Relaxed point defects in Cs4SeTe3 (Cmmm)

Each is one defect in a periodic cell, named by the atoms that it adds and removes. Nearby atoms may have rearranged, and its site needn't be the most stable one. Unless it was free, the lattice is the bulk crystal's, which may come from another functional.

One interstitial H atom (Cs24HSe6Te18, charge +1), loosely relaxed in r2SCAN+rVV10:
49
Lattice="0 9.5351 0 -11.1021 4.7675 0 0 0 19.2218" pbc="T T T"
Se -4.901 4.767 0
Se -2.486 4.757 0.004
Se -8.643 9.541 0.019
Se -6.226 9.538 0.027
Cs -3.708 2.15 2.234
Cs -0.014 2.706 2.243
Cs -0.014 6.817 2.246
Cs -3.705 7.374 2.233
Cs -7.371 6.951 2.264
Cs -7.371 12.125 2.264
Te -9.718 4.761 4.51
Te -1.398 9.536 4.619
Te -5.088 4.772 4.692
Te -2.302 4.759 4.71
Te -8.782 9.535 4.725
Te -5.994 9.533 4.709
Cs -11.089 7.359 7.136
Cs -11.09 11.705 7.137
Cs -3.686 2.129 7.167
Cs -7.394 6.889 7.17
Cs -3.686 7.4 7.166
Cs -7.394 12.179 7.172
Te -5.039 4.771 9.614
Te -2.248 4.765 9.616
Te -8.82 9.533 9.617
Te -6.03 9.527 9.614
Te -1.385 9.534 9.631
Te -9.702 4.766 9.656
Cs -3.688 7.398 12.05
Cs -7.387 12.175 12.045
Cs -3.686 2.132 12.053
Cs -7.388 6.894 12.051
Cs -11.091 7.371 12.104
Cs -11.091 11.699 12.109
Te -5.12 4.769 14.54
Te -2.333 4.762 14.506
Te -8.782 9.548 14.495
Te -5.994 9.535 14.515
Te -1.383 9.537 14.622
Te -9.721 4.765 14.895
Cs -3.706 2.142 17.003
Cs -0.041 2.777 17.007
Cs -0.039 6.76 17.02
Cs -7.353 7.01 16.992
Cs -3.704 7.375 16.999
Cs -7.348 12.076 16.992
H -9.766 4.773 17.446
Se -9.895 4.763 19.017
Se -1.163 9.542 19.209

One interstitial H atom (Cs24HSe6Te18, charge -1), loosely relaxed in r2SCAN+rVV10:
49
Lattice="0 9.5351 0 -11.1021 4.7675 0 0 0 19.2218" pbc="T T T"
Se -9.324 4.764 -0.001
Se -4.822 4.765 0
Se -2.394 4.766 0.001
Se -8.572 9.539 0
Se -6.142 9.536 0
H -3.376 9.535 0.003
Se -1.883 9.538 -0.001
Cs -11.05 11.835 2.044
Cs -7.362 6.863 2.137
Cs -11.049 7.245 2.051
Cs -7.359 12.209 2.144
Cs -3.71 2.197 2.276
Cs -3.706 7.334 2.272
Te -9.697 4.764 4.738
Te -2.273 4.765 4.726
Te -8.813 9.537 4.65
Te -6.02 9.527 4.713
Te -1.383 9.54 4.702
Te -5.066 4.769 4.782
Cs -3.697 2.126 7.144
Cs -7.408 6.918 7.111
Cs -11.095 7.402 7.116
Cs -3.694 7.407 7.142
Cs -11.098 11.67 7.117
Cs -7.403 12.149 7.111
Te -9.684 4.767 9.608
Te -5.106 4.774 9.609
Te -2.315 4.76 9.61
Te -8.801 9.542 9.61
Te -6.013 9.527 9.61
Te -1.371 9.542 9.611
Cs -3.696 2.126 12.076
Cs -7.407 6.92 12.108
Cs -11.094 7.402 12.102
Cs -3.693 7.408 12.078
Cs -11.096 11.671 12.101
Cs -7.402 12.149 12.108
Te -5.066 4.77 14.439
Te -9.696 4.764 14.482
Te -2.273 4.767 14.495
Te -6.019 9.527 14.509
Te -1.382 9.541 14.518
Te -8.811 9.538 14.572
Cs -3.709 2.196 16.947
Cs -3.706 7.334 16.951
Cs -7.362 6.864 17.083
Cs -7.358 12.21 17.08
Cs -11.05 7.243 17.173
Cs -11.051 11.834 17.175

One interstitial H atom (Cs24HSe6Te18, atomic moments summing to 0.5 μB), loosely relaxed in r2SCAN+rVV10:
49
Lattice="0 9.5351 0 -11.1021 4.7675 0 0 0 19.2218" pbc="T T T"
Se -4.888 4.774 0.048
Se -2.473 4.762 0.029
Se -8.639 9.538 0.059
Se -6.223 9.532 0.058
Cs -3.681 2.142 2.214
Cs -7.362 6.928 2.245
Cs -3.681 7.391 2.214
Cs -11.085 7.452 2.184
Cs -11.088 11.62 2.176
Cs -7.358 12.142 2.245
Te -9.699 4.765 4.544
Te -1.38 9.538 4.626
Te -5.054 4.775 4.708
Te -2.266 4.769 4.706
Te -8.775 9.542 4.725
Te -5.986 9.534 4.724
Cs -3.674 2.134 7.193
Cs -7.383 6.896 7.201
Cs -11.076 7.368 7.17
Cs -3.673 7.399 7.195
Cs -11.079 11.704 7.168
Cs -7.381 12.173 7.202
Te -5.049 4.774 9.63
Te -2.258 4.767 9.632
Te -8.815 9.537 9.639
Te -6.024 9.529 9.636
Te -1.377 9.539 9.635
Te -9.691 4.764 9.674
Cs -3.7 2.141 12.116
Cs -7.403 6.904 12.14
Cs -3.698 7.392 12.113
Cs -7.4 12.157 12.137
Cs -0.006 2.585 12.182
Cs -0.007 6.948 12.185
Te -2.343 4.764 14.491
Te -8.821 9.525 14.501
Te -5.892 9.529 14.538
Te -5.216 4.763 14.574
Te -1.557 9.535 14.613
Te -9.671 4.77 14.845
Cs -0.062 2.757 16.922
Cs -0.061 6.771 16.923
Cs -3.726 2.156 16.995
Cs -7.37 7.035 16.97
Cs -3.721 7.366 16.988
Cs -7.364 12.034 16.965
H -9.799 4.76 17.159
Se -9.882 4.756 18.833
Se -1.141 9.543 19.195
